Relaxed structures: P3121 AlPO4(0001) on R-3 CaPtF6(01-12)

4 cells of AlPO4(0001) on 3 of CaPtF6(01-12), with [2-1-10] along [2-1-10]; the film is strained by +3.6% and +2.3% in the plane and −2.0% along its normal. The learned potential PET-MAD placed the film on the substrate, for up to three pairs of terminations. DFT then relaxed up to 6 Å on each side of the interface, with the rest of the substrate held and the rest of the film rigid, and the same atoms of each slab alone.

The interface (24 Al, 15 Ca, 90 F, 96 O, 24 P and 15 Pt atoms), relaxed in r2SCAN+rVV10:
264
Lattice="5.0675 0 0 0 17.3325 0 0 0 53.76" pbc="T T F"
F 3.464 0.217 7.025
F 3.464 5.995 7.025
F 3.464 11.773 7.025
F 1.885 3.914 8.043
F 1.885 9.692 8.043
F 1.885 15.469 8.043
F 1.065 0.809 8.094
F 1.065 6.587 8.094
F 1.065 12.364 8.094
Pt 2.625 5.602 8.69
Pt 2.625 11.379 8.69
Pt 2.625 17.157 8.69
Ca 0.141 2.684 8.818
Ca 0.141 8.461 8.818
Ca 0.141 14.239 8.818
F 3.348 1.51 9.333
F 4.182 4.605 9.271
F 3.348 7.287 9.333
F 4.182 10.383 9.271
F 3.348 13.065 9.333
F 4.182 16.16 9.271
F 1.783 5.184 10.429
F 1.783 10.961 10.429
F 1.783 16.739 10.429
F 0.885 2.327 10.851
F 0.885 8.105 10.851
F 0.885 13.882 10.851
F 4.359 0.303 11.924
F 3.521 2.965 11.884
F 4.359 6.08 11.924
F 3.521 8.743 11.884
F 4.359 11.858 11.924
F 3.521 14.52 11.884
Pt 0 1.999 12.55
Ca 2.534 4.888 12.55
Pt 0 7.776 12.55
Ca 2.534 10.665 12.55
Pt 0 13.554 12.55
Ca 2.534 16.443 12.55
F 1.564 1.044 13.21
F 0.708 3.704 13.169
F 1.564 6.822 13.21
F 0.708 9.482 13.169
F 1.564 12.599 13.21
F 0.708 15.259 13.169
F 4.212 1.666 14.268
F 4.212 7.443 14.268
F 4.212 13.22 14.268
F 3.389 4.555 14.618
F 3.389 10.332 14.618
F 3.389 16.11 14.618
F 1.825 2.516 15.716
F 0.97 5.176 15.675
F 1.825 8.294 15.716
F 0.97 10.954 15.675
F 1.825 14.071 15.716
F 0.97 16.731 15.675
Ca 0 1.333 16.335
Pt 2.534 4.221 16.335
Ca 0 7.11 16.335
Pt 2.534 9.999 16.335
Ca 0 12.888 16.335
Pt 2.534 15.776 16.335
F 3.242 0.149 16.953
F 4.098 3.267 16.994
F 3.242 5.926 16.953
F 4.098 9.044 16.994
F 3.242 11.704 16.953
F 4.098 14.822 16.994
F 1.678 3.888 18.052
F 1.678 9.665 18.052
F 1.678 15.443 18.052
F 0.856 1 18.402
F 0.856 6.777 18.402
F 0.856 12.555 18.402
F 3.504 1.621 19.46
F 4.359 4.739 19.5
F 3.504 7.398 19.46
F 4.359 10.516 19.5
F 3.504 13.176 19.46
F 4.359 16.294 19.5
Ca 2.527 15.118 20.005
Pt 0.007 0.669 20.123
Ca 2.526 3.566 20.056
Pt 0.006 6.447 20.108
Pt 0.003 12.214 20.114
Ca 2.572 9.298 20.209
F 0.737 2.357 20.685
F 1.615 5.552 20.708
F 0.679 8.171 20.701
F 1.578 11.265 20.727
F 0.682 13.953 20.659
F 1.577 17.05 20.724
F 4.276 6.124 21.841
F 4.342 0.396 21.91
F 4.285 11.834 21.866
F 3.368 3.017 22.021
F 3.021 15.341 22.151
F 3.092 8.625 22.433
F 0.731 3.942 22.683
F 1.444 13.191 23
F 1.779 1.386 23.359
F 1.61 10.511 23.531
Pt 2.277 3.246 23.611
F 0.661 15.836 23.609
F 2.745 5.129 23.744
F 0.838 7.862 23.683
Pt 2.246 14.739 23.771
Ca 5.029 5.648 23.971
F 3.829 13.666 23.967
Ca 4.932 0.636 24.206
Pt 2.38 8.905 24.238
Ca 4.96 11.794 24.199
F 3.832 2.562 24.552
F 3.945 9.93 24.728
F 3.313 7.285 24.945
F 2.999 16.213 24.91
F 1.198 3.619 25.162
F 1.668 14.138 25.553
F 1.091 6.3 25.76
O 1.248 0.797 26.003
O 1.563 9.442 25.978
O 3.964 5.115 26.12
Al 2.63 6.263 26.403
O 4.577 12.238 26.477
O 4.375 14.762 26.475
Al 2.709 15.225 26.554
P 4.329 13.447 27.306
P 1.227 0.357 27.438
P 1.887 9.01 27.438
P 3.954 4.409 27.527
O 2.605 7.657 27.453
O 1.781 16.22 27.518
O 4.102 2.954 27.572
O 2.802 13.614 27.808
O 4.851 0.266 27.935
O 2.467 4.971 27.852
O 0.543 8.952 28.157
O 2.843 9.97 28.162
O 2.118 1.135 28.43
O 4.866 5.249 28.457
O 0.12 13.619 28.535
Al 3.76 0.971 29.093
Al 4.249 9.488 29.132
Al 1.357 5.143 29.23
Al 1.696 13.73 29.235
O 4.722 10.951 29.96
O 4.528 2.165 30.102
O 2.019 6.503 30.078
O 2.085 15.167 30.059
O 1.35 3.817 30.312
O 3.832 8.223 30.276
O 3.792 16.944 30.289
O 1.548 12.545 30.473
P 0.484 2.777 31.03
P 3.036 7.145 31.021
P 0.573 11.519 31.046
P 3.058 15.842 31.026
O 1.492 1.769 31.579
O 4.026 6.102 31.579
O 1.492 10.435 31.579
O 4.026 14.768 31.579
O 4.762 3.429 32.168
O 2.228 7.763 32.168
O 4.762 12.096 32.168
O 2.228 16.429 32.168
Al 1.59 0.567 32.84
Al 4.124 4.9 32.84
Al 1.59 9.233 32.84
Al 4.124 13.566 32.84
O 5.056 0.378 33.496
O 2.523 4.712 33.496
O 5.056 9.045 33.496
O 2.523 13.378 33.496
O 2.707 1.105 34.07
O 0.173 5.438 34.07
O 2.707 9.771 34.07
O 0.173 14.104 34.07
P 4.123 0.874 34.602
P 1.589 5.207 34.602
P 4.123 9.54 34.602
P 1.589 13.873 34.602
O 4.624 2.205 35.158
O 2.09 6.538 35.158
O 4.624 10.871 35.158
O 2.09 15.204 35.158
O 1.58 4.142 35.704
O 4.114 8.476 35.704
O 1.58 12.809 35.704
O 4.114 17.142 35.704
Al 0.592 2.885 36.384
Al 3.126 7.218 36.384
Al 0.592 11.551 36.384
Al 3.126 15.884 36.384
O 1.578 1.608 37.039
O 4.112 5.941 37.039
O 1.578 10.274 37.039
O 4.112 14.607 37.039
O 4.673 3.575 37.646
O 2.139 7.908 37.646
O 4.673 12.241 37.646
O 2.139 16.574 37.646
P 1.597 0.574 38.168
P 4.131 4.907 38.168
P 1.597 9.24 38.168
P 4.131 13.573 38.168
O 0.175 0.375 38.693
O 2.709 4.709 38.693
O 0.175 9.042 38.693
O 2.709 13.375 38.693
O 2.513 1.083 39.282
O 5.047 5.416 39.282
O 2.513 9.749 39.282
O 5.047 14.082 39.282
Al 4.118 0.875 39.932
Al 1.584 5.209 39.932
Al 4.118 9.542 39.932
Al 1.584 13.875 39.932
O 4.724 2.354 40.62
O 2.19 6.687 40.62
O 4.724 11.02 40.62
O 2.19 15.353 40.62
O 1.49 3.978 41.163
O 4.024 8.311 41.163
O 1.49 12.644 41.163
O 4.024 16.977 41.163
P 0.514 2.949 41.74
P 3.062 7.271 41.736
P 0.514 11.615 41.74
P 3.062 15.938 41.736
O 1.345 1.868 42.435
O 3.873 6.169 42.393
O 1.345 10.534 42.435
O 3.873 14.836 42.393
O 4.642 3.578 42.755
O 2.153 7.912 42.777
O 4.642 12.244 42.755
O 2.153 16.578 42.777
Al 1.527 0.589 43.62
Al 4.044 4.962 43.623
Al 1.527 9.256 43.62
Al 4.044 13.628 43.623
O 2.435 4.388 44.245
O 2.435 13.054 44.245
O 5.001 0.222 44.304
O 5.001 8.888 44.304
O 2.774 1.546 44.74
O 2.774 10.212 44.74
O 0.191 5.473 44.757
O 0.191 14.139 44.757
O 0.118 2.435 45.267
Al 1.79 2.985 45.34
P 1.624 5.445 45.315
O 0.118 11.101 45.267
Al 1.79 11.651 45.34
P 1.624 14.111 45.315
P 4.325 1.121 45.372
O 2.349 6.709 45.399
P 4.325 9.787 45.372
O 2.349 15.376 45.399
O 1.673 4.372 46.45
O 1.673 13.038 46.45
O 4.068 0.628 46.713
O 4.068 9.294 46.713

The strained slab of P3121 AlPO4(0001) alone (24 Al, 96 O and 24 P atoms), relaxed in r2SCAN+rVV10:
144
Lattice="5.0675 0 0 0 17.3325 0 0 0 34.56" pbc="T T F"
O 1.558 0.82 6.948
O 1.559 9.486 6.948
O 4.197 5.765 7.223
O 4.196 14.432 7.223
P 1.79 0.336 8.294
O 4.857 3.422 8.284
Al 4.317 7.144 8.334
P 1.79 9.003 8.294
O 4.857 12.088 8.284
Al 4.317 15.81 8.334
P 4.14 4.692 8.356
O 2.644 7.685 8.419
P 4.14 13.358 8.355
O 2.644 16.351 8.42
O 2.705 4.669 8.907
O 0.223 8.586 8.915
O 2.705 13.335 8.907
O 0.223 17.253 8.915
O 2.449 1.233 9.373
O 4.955 5.744 9.432
O 2.449 9.899 9.374
O 4.955 14.41 9.432
Al 4.046 0.862 10.048
Al 1.492 5.157 10.049
Al 4.046 9.528 10.049
Al 1.492 13.824 10.049
O 4.646 2.205 10.91
O 2.07 6.539 10.932
O 4.647 10.871 10.91
O 2.07 15.205 10.933
O 3.872 8.228 11.21
O 3.872 16.894 11.21
O 1.335 3.926 11.254
O 1.335 12.592 11.255
P 0.521 2.837 11.928
P 3.04 7.159 11.924
P 0.521 11.503 11.928
P 3.04 15.825 11.924
O 1.481 1.778 12.473
O 4.015 6.111 12.473
O 1.481 10.444 12.473
O 4.015 14.778 12.473
O 4.751 3.439 13.062
O 2.217 7.772 13.062
O 4.751 12.105 13.062
O 2.217 16.438 13.062
Al 1.579 0.576 13.733
Al 4.112 4.909 13.733
Al 1.579 9.242 13.733
Al 4.112 13.575 13.733
O 5.045 0.388 14.389
O 2.511 4.721 14.389
O 5.045 9.054 14.389
O 2.511 13.387 14.389
O 2.696 1.114 14.963
O 0.162 5.447 14.963
O 2.696 9.78 14.963
O 0.162 14.113 14.963
P 4.112 0.883 15.495
P 1.578 5.216 15.495
P 4.112 9.549 15.495
P 1.578 13.883 15.495
O 4.612 2.215 16.052
O 2.079 6.548 16.052
O 4.612 10.881 16.052
O 2.079 15.214 16.052
O 1.569 4.152 16.597
O 4.103 8.485 16.597
O 1.569 12.818 16.597
O 4.103 17.151 16.597
Al 0.581 2.894 17.278
Al 3.114 7.227 17.278
Al 0.581 11.56 17.278
Al 3.114 15.893 17.278
O 1.567 1.617 17.932
O 4.101 5.951 17.932
O 1.567 10.284 17.932
O 4.101 14.617 17.932
O 4.662 3.584 18.539
O 2.128 7.917 18.539
O 4.662 12.25 18.539
O 2.128 16.583 18.539
P 1.586 0.584 19.062
P 4.12 4.917 19.062
P 1.586 9.25 19.062
P 4.12 13.583 19.062
O 0.164 0.385 19.586
O 2.697 4.718 19.586
O 0.164 9.051 19.586
O 2.697 13.384 19.586
O 2.502 1.092 20.175
O 5.035 5.425 20.175
O 2.502 9.758 20.175
O 5.035 14.091 20.175
Al 4.106 0.885 20.826
Al 1.573 5.218 20.826
Al 4.106 9.551 20.826
Al 1.573 13.884 20.826
O 4.713 2.363 21.513
O 2.179 6.696 21.513
O 4.713 11.03 21.513
O 2.179 15.363 21.513
O 1.479 3.987 22.057
O 4.013 8.32 22.057
O 1.479 12.653 22.057
O 4.013 16.987 22.057
P 0.503 2.958 22.633
P 3.051 7.281 22.629
P 0.503 11.624 22.633
P 3.051 15.947 22.629
O 1.333 1.877 23.328
O 3.861 6.179 23.286
O 1.333 10.544 23.328
O 3.861 14.845 23.286
O 4.631 3.587 23.648
O 4.631 12.253 23.648
O 2.142 7.921 23.67
O 2.142 16.587 23.67
Al 1.516 0.599 24.514
Al 4.033 4.971 24.517
Al 1.516 9.265 24.514
Al 4.033 13.637 24.517
O 2.423 4.397 25.138
O 2.423 13.063 25.138
O 4.989 0.231 25.198
O 4.989 8.898 25.198
O 2.763 1.555 25.634
O 2.763 10.221 25.634
O 0.18 5.482 25.651
O 0.18 14.149 25.651
O 0.107 2.445 26.16
Al 1.779 2.994 26.233
P 1.613 5.454 26.209
O 0.107 11.111 26.16
Al 1.779 11.66 26.233
P 1.613 14.121 26.209
P 4.314 1.131 26.266
O 2.338 6.719 26.292
P 4.314 9.797 26.266
O 2.338 15.385 26.292
O 1.662 4.381 27.343
O 1.662 13.047 27.343
O 4.057 0.637 27.607
O 4.057 9.304 27.607
